Relaxed structures: Fm-3m ThO2(111) on P63/mmc MoTe2(0001)

7 cells of ThO2(111) on 9 of MoTe2(0001), with [12-3] along [11-20]; the film is strained by +1.7% and +1.7% in the plane and −2.0% along its normal. The learned potential PET-MAD placed the film on the substrate, for up to three pairs of terminations. DFT then relaxed up to 6 Å on each side of the interface, with the rest of the substrate held and the rest of the film rigid, and the same atoms of each slab alone.

The interface (36 Mo, 84 O, 72 Te and 42 Th atoms), relaxed in r2SCAN+rVV10:
234
Lattice="10.6375 0 0 -5.3187 9.2123 0 0 0 60.48" pbc="T T F"
Te 1.768 1.024 7.709
Te 5.314 1.024 7.709
Te 8.86 1.024 7.709
Te -0.005 4.094 7.709
Te 3.541 4.094 7.709
Te 7.087 4.094 7.709
Te -1.778 7.165 7.709
Te 1.768 7.165 7.709
Te 5.314 7.165 7.709
Mo -0.007 2.048 9.499
Mo 3.539 2.048 9.499
Mo 7.085 2.048 9.499
Mo -1.78 5.119 9.499
Mo 1.766 5.119 9.499
Mo 5.312 5.119 9.499
Mo -3.553 8.19 9.499
Mo -0.007 8.19 9.499
Mo 3.539 8.19 9.499
Te 1.767 1.024 11.293
Te 5.313 1.024 11.293
Te 8.859 1.024 11.293
Te -0.006 4.094 11.293
Te 3.54 4.094 11.293
Te 7.086 4.094 11.293
Te -1.779 7.165 11.293
Te 1.767 7.165 11.293
Te 5.313 7.165 11.293
Te 0 2.047 14.771
Te 3.546 2.047 14.771
Te 7.092 2.047 14.771
Te -1.773 5.118 14.771
Te 1.773 5.118 14.771
Te 5.319 5.118 14.771
Te -3.546 8.189 14.771
Te 0 8.189 14.771
Te 3.546 8.189 14.771
Mo 1.773 1.024 16.566
Mo 5.319 1.024 16.566
Mo 8.865 1.024 16.566
Mo 0 4.094 16.566
Mo 3.546 4.094 16.566
Mo 7.092 4.094 16.566
Mo -1.773 7.165 16.566
Mo 1.773 7.165 16.566
Mo 5.319 7.165 16.566
Te 0 2.047 18.361
Te 3.546 2.047 18.361
Te 7.092 2.047 18.361
Te -1.773 5.118 18.361
Te 1.773 5.118 18.361
Te 5.319 5.118 18.361
Te -3.546 8.189 18.361
Te 0 8.189 18.361
Te 3.546 8.189 18.361
Te 1.773 1.024 21.89
Te 5.319 1.024 21.89
Te 8.865 1.024 21.89
Te 0 4.094 21.89
Te 3.546 4.094 21.89
Te 7.092 4.094 21.89
Te -1.773 7.165 21.89
Te 1.773 7.165 21.89
Te 5.319 7.165 21.89
Mo 0 2.047 23.686
Mo 3.546 2.047 23.686
Mo 7.092 2.047 23.686
Mo -1.773 5.118 23.686
Mo 1.773 5.118 23.686
Mo 5.319 5.118 23.686
Mo -3.546 8.189 23.686
Mo 0 8.189 23.686
Mo 3.546 8.189 23.686
Te 1.773 1.024 25.481
Te 5.319 1.024 25.481
Te 8.865 1.024 25.481
Te 0 4.094 25.481
Te 3.546 4.094 25.481
Te 7.092 4.094 25.481
Te -1.773 7.165 25.481
Te 1.773 7.165 25.481
Te 5.319 7.165 25.481
Te 3.545 2.038 28.987
Te -0.002 2.051 28.975
Te 7.075 2.066 28.986
Te -1.767 5.129 28.989
Te 1.786 5.125 28.988
Te 5.312 5.12 28.989
Te -3.558 8.172 28.987
Te -0.007 8.192 29.005
Te 3.526 8.198 28.986
Mo 1.766 1.006 30.766
Mo 5.315 1.031 30.793
Mo 8.848 1.042 30.766
Mo 0.015 4.102 30.77
Mo 3.55 4.083 30.783
Mo 7.094 4.114 30.783
Mo -1.782 7.165 30.795
Mo 1.769 7.168 30.794
Mo 5.293 7.167 30.781
Te 0 2.048 32.537
Te 3.526 2.031 32.575
Te 7.088 2.081 32.576
Te -1.754 5.114 32.577
Te 1.794 5.109 32.578
Te 5.311 5.121 32.584
Te -3.58 8.174 32.574
Te -0.008 8.194 32.584
Te 3.53 8.22 32.573
O 6.738 0.751 35.638
O 3.697 3.426 35.639
O 7.483 4.716 35.637
O 0.639 6.047 35.635
O 4.476 7.343 35.641
O -2.36 8.687 35.639
O -0.107 2.092 35.678
Th 9.014 0.327 36.348
Th 2.188 1.656 36.348
Th 5.98 2.973 36.342
Th -0.87 4.292 36.345
Th 2.939 5.594 36.34
Th -3.905 6.916 36.341
Th -0.1 8.233 36.327
O 4.459 1.23 37.14
O 8.242 2.528 37.14
O 1.423 3.856 37.14
O 5.219 5.159 37.145
O -1.633 6.473 37.14
O 2.189 7.785 37.14
O -4.652 9.102 37.139
O 9.018 0.336 38.67
O 2.178 1.654 38.671
O 5.978 2.97 38.677
O -0.863 4.284 38.671
O 2.939 5.599 38.676
O -3.902 6.917 38.676
O -0.101 8.233 38.673
Th 4.461 1.213 39.478
Th 8.255 2.53 39.479
Th 1.419 3.847 39.478
Th 5.217 5.162 39.48
Th -1.622 6.481 39.478
Th 2.176 7.791 39.478
Th -4.66 9.109 39.478
O 6.738 0.775 40.258
O -0.101 2.091 40.257
O 3.696 3.406 40.259
O 7.498 4.724 40.259
O 0.657 6.038 40.257
O 4.457 7.357 40.259
O -2.381 8.673 40.258
O 4.457 1.214 41.878
O 8.256 2.53 41.878
O 1.418 3.846 41.878
O 5.217 5.162 41.878
O -1.621 6.478 41.878
O 2.178 7.794 41.878
O -4.661 9.11 41.878
Th 6.737 0.775 42.653
Th -0.101 2.091 42.653
Th 3.698 3.408 42.653
Th 7.497 4.724 42.653
Th 0.658 6.04 42.653
Th 4.457 7.356 42.653
Th -2.381 8.672 42.653
O 9.016 0.337 43.43
O 2.178 1.653 43.43
O 5.977 2.969 43.43
O -0.861 4.285 43.43
O 2.938 5.601 43.43
O -3.901 6.917 43.43
O -0.101 8.233 43.43
O 6.737 0.775 45.042
O -0.102 2.091 45.042
O 3.697 3.407 45.042
O 7.496 4.723 45.042
O 0.658 6.039 45.042
O 4.457 7.355 45.042
O -2.381 8.671 45.042
Th 9.016 0.337 45.817
Th 2.178 1.653 45.817
Th 5.977 2.969 45.817
Th -0.861 4.285 45.817
Th 2.938 5.601 45.817
Th -3.901 6.917 45.817
Th -0.101 8.233 45.817
O 4.457 1.214 46.594
O 8.257 2.53 46.594
O 1.418 3.846 46.594
O 5.217 5.162 46.594
O -1.621 6.479 46.594
O 2.178 7.795 46.594
O -4.66 9.111 46.594
O 9.016 0.336 48.206
O 2.178 1.652 48.206
O 5.977 2.968 48.206
O -0.862 4.285 48.206
O 2.938 5.601 48.206
O -3.901 6.917 48.206
O -0.102 8.233 48.206
Th 4.456 1.214 48.995
Th 8.255 2.53 48.995
Th 1.417 3.846 48.995
Th 5.216 5.162 48.995
Th -1.623 6.478 48.995
Th 2.177 7.794 48.995
Th -4.662 9.11 48.995
O 6.737 0.774 49.789
O -0.102 2.09 49.789
O 3.697 3.406 49.789
O 7.497 4.722 49.789
O 0.658 6.038 49.789
O 4.457 7.354 49.789
O -2.381 8.671 49.789
O 4.455 1.214 51.293
O 8.254 2.53 51.293
O 1.416 3.847 51.293
O 5.215 5.163 51.293
O -1.624 6.479 51.293
O 2.175 7.795 51.293
O -4.663 9.111 51.293
Th 6.733 0.773 52.11
Th -0.106 2.089 52.11
Th 3.693 3.405 52.11
Th 7.492 4.721 52.11
Th 0.654 6.037 52.11
Th 4.453 7.353 52.11
Th -2.385 8.669 52.11
O 9.011 0.337 52.793
O 2.173 1.653 52.793
O 5.972 2.969 52.793
O -0.866 4.285 52.793
O 2.933 5.601 52.793
O -3.905 6.918 52.793
O -0.106 8.234 52.793

The strained slab of Fm-3m ThO2(111) alone (84 O and 42 Th atoms), relaxed in r2SCAN+rVV10:
126
Lattice="10.6375 0 0 -5.3187 9.2123 0 0 0 30.24" pbc="T T F"
O 6.733 0.771 6.511
O -0.105 2.087 6.511
O 3.694 3.403 6.511
O 7.493 4.719 6.511
O 0.655 6.035 6.511
O 4.454 7.351 6.511
O -2.384 8.668 6.511
Th 9.014 0.332 7.227
Th 2.175 1.648 7.227
Th 5.974 2.964 7.227
Th -0.864 4.28 7.227
Th 2.935 5.596 7.227
Th -3.903 6.912 7.227
Th -0.104 8.228 7.227
O 4.454 1.21 8.029
O 8.253 2.526 8.029
O 1.415 3.842 8.029
O 5.214 5.158 8.029
O -1.624 6.474 8.029
O 2.175 7.79 8.029
O -4.664 9.106 8.029
O 9.013 0.332 9.559
O 2.175 1.648 9.559
O 5.974 2.964 9.559
O -0.865 4.28 9.559
O 2.935 5.596 9.559
O -3.904 6.912 9.559
O -0.105 8.228 9.559
Th 4.454 1.209 10.364
Th 8.253 2.525 10.364
Th 1.415 3.841 10.364
Th 5.214 5.157 10.364
Th -1.624 6.473 10.364
Th 2.175 7.789 10.364
Th -4.663 9.106 10.364
O 6.734 0.77 11.147
O -0.105 2.087 11.147
O 3.694 3.403 11.147
O 7.493 4.719 11.147
O 0.655 6.035 11.147
O 4.454 7.351 11.147
O -2.384 8.667 11.147
O 4.454 1.209 12.766
O 8.253 2.525 12.766
O 1.415 3.841 12.766
O 5.214 5.157 12.766
O -1.625 6.473 12.766
O 2.175 7.789 12.766
O -4.664 9.105 12.766
Th 6.734 0.771 13.54
Th -0.105 2.087 13.54
Th 3.695 3.403 13.54
Th 7.494 4.719 13.54
Th 0.655 6.035 13.54
Th 4.454 7.351 13.54
Th -2.384 8.667 13.54
O 9.013 0.332 14.317
O 2.175 1.648 14.317
O 5.974 2.964 14.317
O -0.864 4.28 14.317
O 2.935 5.596 14.317
O -3.904 6.912 14.317
O -0.104 8.229 14.317
O 6.734 0.77 15.929
O -0.105 2.086 15.929
O 3.694 3.402 15.929
O 7.493 4.718 15.929
O 0.655 6.035 15.929
O 4.454 7.35 15.929
O -2.384 8.667 15.929
Th 9.013 0.332 16.704
Th 2.175 1.648 16.704
Th 5.974 2.964 16.704
Th -0.864 4.28 16.704
Th 2.935 5.596 16.704
Th -3.904 6.912 16.704
Th -0.105 8.228 16.704
O 4.454 1.21 17.481
O 8.254 2.526 17.481
O 1.415 3.842 17.481
O 5.214 5.158 17.481
O -1.624 6.474 17.481
O 2.175 7.79 17.481
O -4.663 9.106 17.481
O 9.013 0.332 19.093
O 2.175 1.648 19.093
O 5.974 2.964 19.093
O -0.865 4.28 19.093
O 2.934 5.596 19.093
O -3.904 6.912 19.093
O -0.105 8.228 19.093
Th 4.453 1.209 19.882
Th 8.252 2.525 19.882
Th 1.414 3.841 19.882
Th 5.213 5.157 19.882
Th -1.626 6.473 19.882
Th 2.173 7.789 19.882
Th -4.665 9.105 19.882
O 6.734 0.77 20.677
O -0.105 2.086 20.677
O 3.694 3.402 20.677
O 7.493 4.718 20.677
O 0.655 6.034 20.677
O 4.454 7.35 20.677
O -2.384 8.666 20.677
O 4.452 1.21 22.181
O 8.251 2.526 22.181
O 1.413 3.842 22.181
O 5.212 5.158 22.181
O -1.627 6.474 22.181
O 2.172 7.79 22.181
O -4.666 9.106 22.181
Th 6.729 0.768 22.997
Th -0.109 2.084 22.997
Th 3.69 3.4 22.997
Th 7.489 4.716 22.997
Th 0.651 6.032 22.997
Th 4.45 7.348 22.997
Th -2.388 8.664 22.997
O 9.008 0.333 23.68
O 2.17 1.649 23.68
O 5.969 2.965 23.68
O -0.869 4.281 23.68
O 2.93 5.597 23.68
O -3.909 6.913 23.68
O -0.109 8.229 23.68
